Relaxed structures from a DFT study of S substituting for Ru at the Σ9 (221)[1-10] symmetric tilt grain boundary in CsCl-type RuAl

They can include metastable forms and reference structures, such as a clean host or a free molecule. Learned potentials proposed many of the starting structures, and made any amorphous part.

A periodic cell (Al72Ru71S), relaxed in r2SCAN with the first 21 atoms held:
144
Lattice="6.328 6.328 0 -6.328 6.328 0 0 0 24.4298" pbc="T T T"
Al 0 2.816 0
Ru -2.109 4.213 0
Ru 2.109 4.213 0
Al -4.219 5.723 0
Al 0 5.723 0
Al 4.219 5.723 0
Al -2.109 9.144 0
Al 2.109 9.144 0
Ru 0 10.541 0
Ru -4.219 7.875 1.265
Ru 0 7.875 1.265
Ru 4.219 7.875 1.265
Al -2.109 6.27 1.67
Al 2.109 6.27 1.67
Al 0 12.598 1.67
Al -2.109 6.27 22.76
Al 2.109 6.27 22.76
Al 0 12.598 22.76
Ru -4.219 7.875 23.165
Ru 0 7.875 23.165
Ru 4.219 7.875 23.165
Ru -4.218 4.909 2.183
Ru -0.001 4.91 2.186
Ru 4.219 4.911 2.187
Al -2.108 3.628 2.644
Al 2.11 3.628 2.642
Al 0 9.956 2.643
Ru 0.001 2.123 2.931
Ru 2.11 8.45 2.928
Ru -2.108 8.452 2.931
Al -4.218 7.015 3.672
Al 0 7.018 3.68
Al 4.219 7.018 3.681
Ru -2.109 5.645 4.159
Ru 2.109 5.643 4.154
Ru -0.001 11.973 4.159
Al -0.001 4.203 4.641
Al -2.109 10.532 4.642
Al 2.109 10.531 4.626
Ru -2.111 2.83 5.08
Ru 2.109 2.826 5.076
Ru 0.002 9.157 5.079
Al -0.003 1.459 5.545
Al -2.107 7.787 5.544
Al 2.11 7.786 5.535
Ru -4.219 6.343 6.09
Ru -0.003 6.336 6.104
Ru 4.221 6.336 6.104
Al 2.11 4.86 6.632
Al -2.115 4.905 6.66
Al 0.006 11.232 6.659
Ru -0.023 3.531 7.123
Ru -2.086 9.858 7.122
Ru 2.109 9.865 7.1
Al -2.117 2.133 7.544
Al 2.109 2.163 7.53
Al 0.008 8.46 7.543
Ru 0.014 0.726 8.042
Ru 2.109 6.961 8.004
Ru -2.124 7.055 8.042
Al -0.025 5.642 8.547
Al 4.243 5.641 8.548
Al -4.219 5.698 8.531
Ru 2.109 4.226 9.246
Ru -2.206 4.222 9.256
Ru 0.095 10.549 9.253
Al 2.108 8.941 9.4
Al -0.066 2.758 9.556
Al -2.045 9.086 9.556
Ru 0.039 7.756 10.005
Ru 4.179 7.756 10.007
Ru -4.219 7.85 9.999
Al -0.045 0.112 10.471
Al 2.109 6.341 10.537
Al -2.064 6.44 10.471
S -4.215 4.295 11.026
Ru -0.027 4.793 10.973
Ru 4.25 4.792 10.975
Ru 2.109 8.492 12.144
Ru -0.001 2.084 12.2
Al 2.108 3.508 12.151
Al -0.002 6.94 12.205
Al 4.218 6.938 12.205
Al -4.219 6.967 12.164
Ru -2.111 8.413 12.2
Al -2.028 3.438 12.794
Al -0.083 9.767 12.791
Ru -4.218 4.788 13.296
Ru 0.068 4.788 13.489
Ru 4.147 4.787 13.492
Al -2.116 6.315 13.884
Al 2.108 6.404 13.896
Al 0.007 12.642 13.884
Ru -4.219 7.731 14.389
Ru 0.004 7.712 14.414
Ru 4.213 7.712 14.414
Al -0.015 2.694 14.873
Al -2.095 9.021 14.873
Al 2.109 9.101 14.853
Ru 2.109 4.198 15.153
Ru -2.099 4.198 15.294
Ru -0.012 10.526 15.293
Al -4.219 5.598 15.825
Al -0.003 5.622 15.92
Al 4.221 5.623 15.922
Ru 0.011 0.675 16.382
Ru -2.12 7.002 16.382
Ru 2.109 7.028 16.378
Al -2.104 2.116 16.876
Al 2.109 2.126 16.852
Al -0.005 8.445 16.875
Ru 0.009 3.497 17.327
Ru -2.119 9.825 17.327
Ru 2.109 9.825 17.329
Al -2.108 4.876 17.807
Al 2.109 4.88 17.773
Al -0.002 11.204 17.806
Ru -4.219 6.316 18.303
Ru 0.002 6.321 18.338
Ru 4.215 6.32 18.338
Al 0.002 1.432 18.879
Al -2.112 7.76 18.879
Al 2.109 7.764 18.883
Ru 2.109 2.807 19.343
Ru -2.107 2.805 19.352
Ru -0.004 9.133 19.352
Al 0.002 4.183 19.794
Al -2.112 10.511 19.794
Al 2.109 10.518 19.792
Ru -2.11 5.63 20.277
Ru 2.108 5.628 20.271
Ru -0.001 11.958 20.277
Al -4.219 7.001 20.741
Al 0 7.003 20.758
Al 4.217 7.003 20.758
Ru 0.001 2.112 21.493
Ru -2.111 8.441 21.492
Ru 2.109 8.442 21.49
Al -2.11 3.619 21.786
Al 2.109 3.618 21.782
Al 0 9.947 21.786
Ru -4.219 4.902 22.245
Ru 0.001 4.899 22.246
Ru 4.218 4.9 22.246

A periodic cell (Al72Ru71S), relaxed in r2SCAN with the first 21 atoms held:
144
Lattice="6.328 6.328 0 -6.328 6.328 0 0 0 24.4298" pbc="T T T"
Al 0 2.816 0
Ru -2.109 4.213 0
Ru 2.109 4.213 0
Al -4.219 5.723 0
Al 0 5.723 0
Al 4.219 5.723 0
Al -2.109 9.144 0
Al 2.109 9.144 0
Ru 0 10.541 0
Ru -4.219 7.875 1.265
Ru 0 7.875 1.265
Ru 4.219 7.875 1.265
Al -2.109 6.27 1.67
Al 2.109 6.27 1.67
Al 0 12.598 1.67
Al -2.109 6.27 22.76
Al 2.109 6.27 22.76
Al 0 12.598 22.76
Ru -4.219 7.875 23.165
Ru 0 7.875 23.165
Ru 4.219 7.875 23.165
Ru -4.217 4.905 2.179
Ru 0 4.907 2.183
Ru 4.218 4.905 2.179
Al -2.105 3.623 2.644
Al 2.107 3.623 2.644
Al 0.001 9.95 2.637
Ru 0.002 2.12 2.934
Ru -2.114 8.448 2.929
Ru 2.118 8.449 2.929
Al -4.215 7.012 3.681
Al 0.001 7.013 3.67
Al 4.215 7.013 3.681
Ru -2.107 5.636 4.149
Ru 2.108 5.636 4.149
Ru -0.001 11.972 4.127
Al 0.001 4.184 4.635
Al -2.107 10.533 4.621
Al 2.107 10.533 4.621
Ru -2.112 2.822 5.081
Ru 2.112 2.822 5.08
Ru 0 9.148 5.071
Al 0 1.446 5.527
Al -2.109 7.765 5.54
Al 2.109 7.765 5.54
Ru -4.224 6.33 6.101
Ru 0 6.314 6.081
Ru 4.224 6.33 6.1
Al -2.101 4.899 6.645
Al 2.102 4.898 6.644
Al 0 11.233 6.566
Ru 0.001 3.504 7.109
Ru -2.105 9.854 7.091
Ru 2.106 9.855 7.09
Al 0 8.432 7.505
Al -2.111 2.131 7.562
Al 2.111 2.131 7.561
Ru 0 0.686 8.025
Ru -2.082 7.044 8.044
Ru 2.083 7.043 8.044
Al 0 5.637 8.512
Al -4.164 5.663 8.515
Al 4.164 5.662 8.516
Ru -2.119 4.227 9.23
Ru 2.118 4.227 9.23
Al -2.219 9.029 9.502
Al 2.218 9.029 9.501
Al -0.001 2.722 9.559
Ru -4.236 7.712 10.031
Ru 4.235 7.712 10.032
Ru 0 7.873 10.042
Al 0 0.09 10.501
Al -2.093 6.384 10.525
Al 2.092 6.385 10.524
S 0.001 10.072 10.618
Ru -4.348 4.748 10.926
Ru 4.35 4.748 10.926
Ru 0.003 4.792 10.946
Al -2.126 3.506 12.032
Al 2.125 3.504 12.037
Ru -0.002 2.122 12.226
Al -4.228 6.936 12.233
Al -0.001 6.891 12.217
Al 4.226 6.936 12.233
Ru -2.091 8.431 12.217
Ru 2.089 8.433 12.218
Al -0.002 9.799 13.009
Ru -0.001 4.742 13.507
Ru -4.138 4.799 13.481
Ru 4.135 4.8 13.481
Al -0.001 0.004 13.933
Al -2.103 6.387 13.899
Al 2.1 6.387 13.899
Ru -0.001 7.709 14.43
Ru -4.209 7.755 14.423
Ru 4.207 7.755 14.424
Al -0.001 2.67 14.89
Al -2.09 9.06 14.894
Al 2.088 9.06 14.895
Ru -2.084 4.197 15.178
Ru 2.081 4.198 15.178
Ru -0.001 10.561 15.362
Al -4.209 5.641 15.901
Al -0.001 5.624 15.928
Al 4.207 5.64 15.901
Ru -0.001 0.685 16.41
Ru -2.109 7.018 16.395
Ru 2.107 7.017 16.395
Al -2.112 2.131 16.88
Al 2.11 2.131 16.88
Al -0.001 8.448 16.893
Ru -0.002 3.504 17.334
Ru -2.114 9.834 17.34
Ru 2.112 9.834 17.34
Al -2.11 4.876 17.783
Al 2.108 4.876 17.783
Al -0.001 11.219 17.847
Ru -4.211 6.326 18.335
Ru -0.001 6.321 18.344
Ru 4.21 6.326 18.336
Al -0.001 1.437 18.897
Al -2.11 7.771 18.892
Al 2.109 7.771 18.892
Ru -2.106 2.814 19.355
Ru 2.105 2.814 19.355
Ru 0 9.135 19.364
Al -0.001 4.188 19.802
Al -2.11 10.518 19.802
Al 2.109 10.518 19.802
Ru -2.11 5.632 20.276
Ru 2.108 5.631 20.276
Ru -0.001 11.964 20.292
Al -4.218 7.007 20.756
Al -0.001 7.004 20.763
Al 4.216 7.007 20.757
Ru 0 2.116 21.504
Ru -2.111 8.444 21.499
Ru 2.109 8.444 21.499
Al -2.11 3.623 21.788
Al 2.109 3.623 21.789
Al -0.001 9.95 21.793
Ru -4.217 4.903 22.249
Ru 0 4.903 22.248
Ru 4.217 4.903 22.249

A periodic cell (Al72Ru71S), relaxed in r2SCAN with the first 21 atoms held:
144
Lattice="6.328 6.328 0 -6.328 6.328 0 0 0 24.4298" pbc="T T T"
Al 0 2.816 0
Ru -2.109 4.213 0
Ru 2.109 4.213 0
Al -4.219 5.723 0
Al 0 5.723 0
Al 4.219 5.723 0
Al -2.109 9.144 0
Al 2.109 9.144 0
Ru 0 10.541 0
Ru -4.219 7.875 1.265
Ru 0 7.875 1.265
Ru 4.219 7.875 1.265
Al -2.109 6.27 1.67
Al 2.109 6.27 1.67
Al 0 12.598 1.67
Al -2.109 6.27 22.76
Al 2.109 6.27 22.76
Al 0 12.598 22.76
Ru -4.219 7.875 23.165
Ru 0 7.875 23.165
Ru 4.219 7.875 23.165
Ru -4.218 4.903 2.18
Ru 0.001 4.898 2.18
Ru 4.22 4.902 2.18
Al -2.109 3.621 2.641
Al 2.112 3.62 2.64
Al 0.002 9.953 2.637
Ru 0.001 2.118 2.926
Ru -2.104 8.442 2.923
Ru 2.109 8.442 2.923
Al -4.217 7 3.676
Al 0.001 6.994 3.678
Al 4.22 6.999 3.677
Ru -2.109 5.627 4.148
Ru 2.11 5.626 4.147
Ru 0.001 11.961 4.144
Al 0 4.189 4.635
Al -2.11 10.518 4.629
Al 2.111 10.518 4.628
Ru -2.106 2.806 5.071
Ru 2.107 2.806 5.071
Ru 0.001 9.133 5.062
Al 0.001 1.428 5.547
Al -2.105 7.767 5.521
Al 2.106 7.767 5.519
Ru -4.211 6.316 6.096
Ru 0.001 6.324 6.112
Ru 4.212 6.317 6.098
Al -2.105 4.855 6.633
Al 2.107 4.854 6.632
Al 0.001 11.205 6.586
Ru 0.001 3.5 7.097
Ru -2.099 9.815 7.092
Ru 2.101 9.815 7.093
Al -2.091 2.124 7.546
Al 2.093 2.122 7.545
Al 0 8.435 7.539
Ru 0.001 0.636 8.033
Ru -2.109 6.999 8.027
Ru 2.111 6.998 8.025
Al -4.203 5.616 8.534
Al 0 5.647 8.53
Al 4.205 5.615 8.537
Ru -2.049 4.208 9.235
Ru 2.049 4.208 9.232
Ru 0.001 10.5 9.183
Al 0 2.64 9.509
Al 2.181 9.048 9.475
Al -2.182 9.051 9.473
Ru -4.195 7.734 10.009
Ru 4.195 7.733 10.008
Al 0.001 0.037 10.513
Al -2.136 6.331 10.528
Al 2.138 6.328 10.528
Ru 0.001 4.717 10.925
Ru -4.197 4.78 10.953
Ru 4.206 4.78 10.956
S -0.002 9.096 10.957
Al 0 6.845 12.091
Ru -0.001 2.125 12.198
Al -4.22 6.948 12.203
Al 4.219 6.948 12.203
Ru -1.998 8.476 12.176
Ru 1.996 8.478 12.175
Al -2.138 3.502 12.283
Al 2.139 3.501 12.258
Al -0.003 9.965 13.082
Ru -4.143 4.846 13.496
Ru 0.003 4.771 13.495
Ru 4.138 4.845 13.499
Al -0.001 0.052 13.918
Al -2.09 6.407 13.891
Al 2.089 6.41 13.892
Ru -0.001 7.731 14.35
Ru -4.193 7.793 14.384
Ru 4.192 7.792 14.383
Al -0.002 2.705 14.868
Al -2.072 9.088 14.891
Al 2.072 9.089 14.891
Ru -2.094 4.222 15.188
Ru 2.092 4.221 15.186
Ru -0.001 10.605 15.399
Al -4.204 5.682 15.911
Al 0 5.657 15.912
Al 4.202 5.682 15.912
Ru 0 0.722 16.391
Ru -2.103 7.048 16.382
Ru 2.102 7.049 16.382
Al -2.114 2.154 16.866
Al 2.113 2.154 16.867
Al -0.001 8.465 16.867
Ru -0.001 3.528 17.326
Ru -2.114 9.859 17.338
Ru 2.112 9.859 17.338
Al -2.108 4.903 17.783
Al 2.107 4.903 17.782
Al 0 11.254 17.859
Ru -0.001 6.344 18.336
Ru -4.21 6.351 18.338
Ru 4.21 6.351 18.338
Al 0 1.454 18.888
Al -2.11 7.788 18.886
Al 2.109 7.788 18.886
Ru -2.105 2.83 19.351
Ru 2.104 2.83 19.351
Ru -0.001 9.15 19.357
Al -0.001 4.205 19.794
Al -2.11 10.534 19.797
Al 2.109 10.534 19.798
Ru -2.109 5.646 20.276
Ru 2.107 5.645 20.275
Ru -0.001 11.978 20.295
Al -4.217 7.02 20.755
Al -0.001 7.017 20.758
Al 4.216 7.02 20.756
Ru 0 2.125 21.503
Ru -2.11 8.452 21.499
Ru 2.11 8.451 21.498
Al -2.11 3.627 21.786
Al 2.109 3.627 21.786
Al 0 9.954 21.788
Ru -4.217 4.909 22.246
Ru -0.001 4.909 22.245
Ru 4.217 4.908 22.246

A periodic cell (Al72Ru71S), relaxed in r2SCAN with the first 21 atoms held:
144
Lattice="6.328 6.328 0 -6.328 6.328 0 0 0 24.4298" pbc="T T T"
Al 0 2.816 0
Ru -2.109 4.213 0
Ru 2.109 4.213 0
Al -4.219 5.723 0
Al 0 5.723 0
Al 4.219 5.723 0
Al -2.109 9.144 0
Al 2.109 9.144 0
Ru 0 10.541 0
Ru -4.219 7.875 1.265
Ru 0 7.875 1.265
Ru 4.219 7.875 1.265
Al -2.109 6.27 1.67
Al 2.109 6.27 1.67
Al 0 12.598 1.67
Al -2.109 6.27 22.76
Al 2.109 6.27 22.76
Al 0 12.598 22.76
Ru -4.219 7.875 23.165
Ru 0 7.875 23.165
Ru 4.219 7.875 23.165
Ru -4.23 4.902 2.17
Ru -0.01 4.901 2.177
Ru 4.207 4.899 2.176
Al -2.123 3.623 2.628
Al 2.095 3.621 2.633
Al -0.015 9.953 2.628
Ru -0.017 2.116 2.92
Ru -2.126 8.445 2.917
Ru 2.091 8.444 2.913
Al -4.244 7 3.665
Al -0.022 7.004 3.666
Al 4.196 7 3.657
Ru -2.131 5.634 4.126
Ru 2.085 5.627 4.137
Ru -0.027 11.96 4.142
Al -0.028 4.183 4.623
Al -2.14 10.508 4.621
Al 2.082 10.523 4.595
Ru -2.142 2.806 5.048
Ru 2.077 2.804 5.059
Ru -0.031 9.144 5.05
Al -0.034 1.435 5.535
Al -2.141 7.757 5.525
Al 2.073 7.764 5.506
Ru -4.261 6.319 6.078
Ru -0.031 6.317 6.077
Ru 4.182 6.315 6.066
Al -2.143 4.892 6.567
Al 2.068 4.856 6.608
Al -0.048 11.209 6.633
Ru 2.072 9.844 7.035
Ru -0.052 3.497 7.089
Ru -2.147 9.811 7.079
Al 2.064 2.108 7.533
Al -0.047 8.448 7.502
Al 4.171 8.444 7.505
Ru -0.068 0.689 8.041
Ru -2.152 6.989 8.02
Ru 2.067 7.001 7.988
Al -4.284 5.626 8.488
Al -0.027 5.616 8.517
Al 4.158 5.596 8.475
Ru -2.141 4.207 9.162
Ru 2.078 4.17 9.153
Ru -0.089 10.51 9.24
Al 1.965 9.05 9.361
Al -0.007 2.737 9.543
Al -2.183 9.036 9.55
Ru -4.263 7.713 10.005
Ru -0.047 7.742 9.971
Ru 4.139 7.737 10.005
Al 2.051 6.293 10.411
Al -0.069 0.084 10.512
Al -2.128 6.377 10.499
Ru -4.367 4.826 10.922
Ru 4.205 4.813 10.938
Ru 0.012 4.817 10.975
S -2.782 3.276 11.11
Al 2.129 3.5 11.977
Ru 0.013 2.1 12.226
Al 4.263 6.928 12.246
Al -4.208 6.985 12.227
Al -0.008 6.971 12.193
Ru -2.079 8.44 12.204
Al -0.026 9.915 12.444
Al -1.869 3.522 13.14
Ru -4.204 4.843 13.458
Ru 4.158 4.803 13.49
Ru 0.202 4.854 13.494
Al 0.029 0.03 13.923
Al -2.039 6.339 13.933
Al 2.168 6.404 14.028
Ru -4.174 7.755 14.437
Ru 0.073 7.785 14.396
Ru 4.272 7.724 14.47
Al 0.057 2.75 14.919
Al -2.056 9.044 14.868
Al 2.195 9.111 14.956
Ru 0.041 10.526 15.217
Ru 2.178 4.185 15.26
Ru -2.052 4.254 15.412
Al -4.188 5.646 15.912
Al 4.274 5.614 15.943
Al 0.065 5.66 15.932
Ru 0.047 0.701 16.415
Ru -2.064 7.035 16.406
Ru 2.158 7.043 16.437
Al -2.067 2.14 16.931
Al -4.177 8.459 16.902
Al 0.048 8.474 16.89
Ru -2.068 9.833 17.349
Ru 0.044 3.519 17.369
Ru 2.144 9.855 17.375
Al 2.152 4.887 17.813
Al 0.034 11.217 17.803
Al -2.069 4.917 17.872
Ru -4.189 6.336 18.348
Ru 0.043 6.342 18.355
Ru 4.258 6.332 18.355
Al 0.034 1.45 18.91
Al -2.078 7.77 18.903
Al 2.144 7.783 18.919
Ru -2.077 2.82 19.386
Ru 2.145 2.82 19.375
Ru 0.027 9.149 19.369
Al -4.193 4.203 19.82
Al 0.029 4.2 19.816
Al -2.081 10.524 19.807
Ru -2.085 5.644 20.305
Ru 2.133 5.638 20.29
Ru 0.023 11.965 20.288
Al -4.199 7.009 20.763
Al 0.023 7.014 20.767
Al 4.243 7.008 20.768
Ru 0.02 2.122 21.514
Ru 2.126 8.45 21.512
Ru -2.094 8.45 21.513
Al -2.095 3.627 21.806
Al 2.124 3.628 21.8
Al 0.014 9.954 21.797
Ru -4.209 4.906 22.255
Ru 0.011 4.906 22.254
Ru 4.229 4.904 22.252

A periodic cell (Al72Ru71S), relaxed in r2SCAN with the first 21 atoms held:
144
Lattice="6.328 6.328 0 -6.328 6.328 0 0 0 24.4298" pbc="T T T"
Al 0 2.816 0
Ru -2.109 4.213 0
Ru 2.109 4.213 0
Al -4.219 5.723 0
Al 0 5.723 0
Al 4.219 5.723 0
Al -2.109 9.144 0
Al 2.109 9.144 0
Ru 0 10.541 0
Ru -4.219 7.875 1.265
Ru 0 7.875 1.265
Ru 4.219 7.875 1.265
Al -2.109 6.27 1.67
Al 2.109 6.27 1.67
Al 0 12.598 1.67
Al -2.109 6.27 22.76
Al 2.109 6.27 22.76
Al 0 12.598 22.76
Ru -4.219 7.875 23.165
Ru 0 7.875 23.165
Ru 4.219 7.875 23.165
Ru -4.224 4.912 2.185
Ru -0.006 4.91 2.187
Ru 4.212 4.911 2.184
Al -2.116 3.628 2.645
Al 2.102 3.629 2.644
Al -0.008 9.959 2.638
Ru -0.006 2.124 2.933
Ru -2.12 8.453 2.93
Ru 2.101 8.453 2.93
Al -4.23 7.019 3.686
Al -0.012 7.02 3.672
Al 4.204 7.02 3.676
Ru -2.122 5.648 4.154
Ru 2.095 5.645 4.156
Ru -0.014 11.981 4.15
Al -0.018 4.199 4.641
Al 4.203 4.208 4.634
Al 2.094 10.542 4.631
Ru -2.13 2.829 5.083
Ru 2.091 2.835 5.084
Ru -0.014 9.16 5.066
Al -0.019 1.466 5.545
Al -2.125 7.792 5.537
Al 2.087 7.789 5.544
Ru -4.238 6.348 6.117
Ru -0.02 6.337 6.088
Ru 4.194 6.348 6.096
Al -2.133 4.905 6.637
Al 2.083 4.896 6.647
Al -0.024 11.238 6.62
Ru -0.042 3.543 7.133
Ru -2.13 9.863 7.096
Ru 2.086 9.874 7.104
Al 2.079 2.171 7.547
Al -0.029 8.448 7.515
Al -2.137 2.145 7.558
Ru -0.019 0.716 8.027
Ru -2.162 7.037 8.03
Ru 2.083 7.03 8.033
Al -0.026 5.687 8.535
Al 4.173 5.672 8.536
Al -4.277 5.643 8.588
Ru -0.086 10.53 9.137
Ru 2.084 4.242 9.246
Ru -2.167 4.243 9.27
Al -2.143 9.062 9.542
Al 2.041 9.083 9.464
Al -0.067 2.727 9.562
Ru -4.25 7.796 10.007
Ru 0.019 7.825 10.008
Ru 4.163 7.758 10.016
Al -2.054 6.478 10.448
Al -0.043 0.069 10.461
Al 2.108 6.368 10.536
Ru 0.031 4.792 10.95
Ru 4.295 4.766 10.959
S -3.445 4.138 11.268
Al 2.135 3.495 12.13
Ru 0.039 2.059 12.203
Al -4.202 6.911 12.165
Al 0.001 6.921 12.193
Al 4.258 6.907 12.21
Ru -2.117 8.384 12.208
Ru 2.138 8.443 12.198
Al -0.051 9.75 12.666
Al -1.927 3.387 12.914
Ru -4.198 4.775 13.344
Ru 0.12 4.778 13.486
Ru 4.189 4.766 13.499
Al -6.284 6.306 13.893
Al -2.073 6.308 13.908
Al 2.142 6.386 13.897
Ru -4.186 7.714 14.388
Ru 0.044 7.71 14.397
Ru 4.253 7.682 14.431
Al 0.026 2.684 14.881
Al -2.063 8.999 14.874
Al 2.143 9.072 14.874
Ru 2.156 4.181 15.162
Ru -2.074 4.197 15.315
Ru 0.023 10.511 15.258
Al -4.201 5.596 15.843
Al 0.032 5.618 15.913
Al 4.256 5.601 15.933
Ru 0.036 0.667 16.393
Ru -2.088 6.99 16.391
Ru 2.141 7.009 16.384
Al -2.079 2.105 16.886
Al -4.193 8.443 16.853
Al 0.026 8.438 16.868
Ru 0.03 3.49 17.328
Ru -2.092 9.81 17.331
Ru 2.137 9.816 17.334
Al -2.085 4.872 17.825
Al 2.133 4.865 17.777
Al 0.023 11.188 17.797
Ru -4.203 6.312 18.31
Ru 0.026 6.315 18.335
Ru 4.238 6.308 18.344
Al 0.019 1.429 18.886
Al -2.093 7.751 18.885
Al 2.13 7.757 18.886
Ru 2.126 2.8 19.346
Ru -2.09 2.798 19.359
Ru 0.015 9.126 19.352
Al 0.017 4.179 19.795
Al -2.095 10.503 19.798
Al 2.124 10.512 19.795
Ru -2.096 5.626 20.283
Ru 2.123 5.623 20.273
Ru 0.013 11.952 20.275
Al -4.207 6.996 20.745
Al 0.014 6.998 20.757
Al 4.231 6.997 20.762
Ru 0.013 2.111 21.495
Ru -2.1 8.437 21.495
Ru 2.119 8.439 21.494
Al -2.101 3.618 21.79
Al 2.119 3.617 21.783
Al 0.008 9.945 21.785
Ru -4.213 4.899 22.247
Ru 0.008 4.897 22.248
Ru 4.225 4.897 22.248

A periodic cell (Al72Ru71S), relaxed in r2SCAN with the first 21 atoms held:
144
Lattice="6.328 6.328 0 -6.328 6.328 0 0 0 24.4298" pbc="T T T"
Al 0 2.816 0
Ru -2.109 4.213 0
Ru 2.109 4.213 0
Al -4.219 5.723 0
Al 0 5.723 0
Al 4.219 5.723 0
Al -2.109 9.144 0
Al 2.109 9.144 0
Ru 0 10.541 0
Ru -4.219 7.875 1.265
Ru 0 7.875 1.265
Ru 4.219 7.875 1.265
Al -2.109 6.27 1.67
Al 2.109 6.27 1.67
Al 0 12.598 1.67
Al -2.109 6.27 22.76
Al 2.109 6.27 22.76
Al 0 12.598 22.76
Ru -4.219 7.875 23.165
Ru 0 7.875 23.165
Ru 4.219 7.875 23.165
Ru -4.212 4.912 2.185
Ru 0.007 4.911 2.184
Ru 4.225 4.911 2.187
Al -2.099 3.631 2.638
Al 2.119 3.629 2.643
Al 0.009 9.956 2.645
Ru 0.013 2.124 2.93
Ru -2.1 8.453 2.934
Ru 2.121 8.453 2.93
Al -4.205 7.019 3.686
Al 0.016 7.02 3.676
Al 4.232 7.02 3.674
Ru 2.123 5.646 4.155
Ru -2.095 5.653 4.151
Ru 0.013 11.976 4.155
Al -4.203 4.214 4.632
Al 0.016 4.208 4.634
Al -2.092 10.528 4.641
Ru -2.096 2.833 5.067
Ru 2.127 2.835 5.084
Ru 0.021 9.157 5.082
Al 0.016 1.464 5.538
Al -2.091 7.793 5.546
Al 2.132 7.789 5.544
Ru -4.2 6.348 6.118
Ru 0.026 6.348 6.097
Ru 4.24 6.336 6.089
Al -2.085 4.911 6.622
Al 2.136 4.896 6.646
Al 0.025 11.232 6.638
Ru 0.021 3.535 7.097
Ru -2.066 9.871 7.133
Ru 2.134 9.873 7.105
Al -2.079 2.119 7.515
Al 2.141 2.172 7.547
Al 0.028 8.473 7.558
Ru 0.053 0.709 8.03
Ru -2.09 7.044 8.028
Ru 2.137 7.03 8.033
Al 0.045 5.671 8.536
Al 4.245 5.687 8.536
Al -4.16 5.643 8.588
Ru -2.025 4.2 9.139
Ru 2.135 4.242 9.246
Ru 0.057 10.57 9.27
Al 0.034 2.735 9.542
Al 2.175 9.082 9.466
Al -2.043 9.054 9.562
Ru -4.187 7.796 10.007
Ru 0.057 7.757 10.015
Ru 4.2 7.827 10.009
Al -0.055 0.151 10.447
Al -2.065 6.395 10.462
Al 2.112 6.368 10.536
Ru -0.069 4.768 10.959
Ru 4.193 4.79 10.95
S 1.335 10.468 11.268
Al 2.084 3.493 12.13
Ru 0.007 2.054 12.207
Al -4.234 6.91 12.165
Al -0.039 6.909 12.21
Al 4.217 6.918 12.193
Ru -2.148 8.388 12.203
Ru 2.081 8.442 12.197
Al -2.057 3.42 12.668
Al -0.181 9.714 12.914
Ru -4.236 4.774 13.342
Ru 0.029 4.766 13.497
Ru 4.098 4.776 13.487
Al -2.152 6.304 13.893
Al 6.293 6.306 13.907
Al 2.076 6.385 13.897
Ru -4.251 7.712 14.388
Ru -0.034 7.681 14.431
Ru 4.176 7.708 14.397
Al -0.046 2.67 14.873
Al -2.135 9.01 14.882
Al 2.076 9.07 14.874
Ru 2.063 4.18 15.161
Ru -2.132 4.181 15.26
Ru -0.034 10.523 15.315
Al -4.235 5.594 15.843
Al -0.036 5.599 15.932
Al 4.188 5.616 15.914
Ru -0.019 0.661 16.39
Ru -2.144 6.992 16.394
Ru 2.079 7.007 16.384
Al 2.085 2.113 16.853
Al -0.029 8.432 16.886
Al 4.194 8.436 16.868
Ru -0.017 3.481 17.33
Ru -2.138 9.816 17.329
Ru 2.083 9.815 17.334
Al -2.13 4.859 17.798
Al 2.087 4.864 17.777
Al -0.023 11.199 17.825
Ru -4.233 6.31 18.31
Ru -0.018 6.308 18.343
Ru 4.194 6.313 18.336
Al -0.015 1.422 18.885
Al -2.128 7.756 18.886
Al 2.09 7.757 18.886
Ru 2.094 2.799 19.346
Ru -2.123 2.796 19.352
Ru -0.018 9.125 19.359
Al -0.014 4.174 19.797
Al -2.127 10.506 19.796
Al 2.095 10.511 19.795
Ru -2.122 5.623 20.276
Ru 2.095 5.622 20.273
Ru -0.014 11.953 20.283
Al -4.23 6.995 20.745
Al -0.013 6.997 20.762
Al 4.204 6.997 20.758
Ru -0.009 2.109 21.494
Ru -2.123 8.438 21.494
Ru 2.1 8.439 21.493
Al -2.117 3.617 21.785
Al 2.1 3.616 21.783
Al -0.009 9.945 21.79
Ru -4.224 4.899 22.247
Ru -0.006 4.896 22.248
Ru 4.211 4.897 22.248
